Relaxed crystal structures

Ti4CoSb2 (I4/mcm), relaxed in r2SCAN+rVV10:
{"group": "I4/mcm", "cell": {"a": 10.285, "c": 4.818}, "sites": [["Ti", "16k", 0.0807, 0.1993, 0], ["Co", "4a", 0, 0, 0.25], ["Sb", "8h", 0.1438, 0.6438, 0]]}

La2CuSb4 (P-4m2), relaxed in r2SCAN+rVV10:
{"group": "P-4m2", "cell": {"a": 4.412, "c": 9.921}, "sites": [["La", "2g", 0, 0.5, 0.2364], ["Cu", "1a", 0, 0, 0], ["Sb", "1c", 0.5, 0.5, 0.5], ["Sb", "1d", 0, 0, 0.5], ["Sb", "2g", 0, 0.5, 0.8686]]}

Th5CoSb3 (P63/mcm), relaxed in r2SCAN+rVV10:
{"group": "P6_3/mcm", "cell": {"a": 9.437, "c": 6.429}, "sites": [["Th", "4d", "1/3", "2/3", 0], ["Th", "6g", 0.2431, 0, 0.25], ["Co", "2b", 0, 0, 0], ["Sb", "6g", 0.6071, 0, 0.25]]}
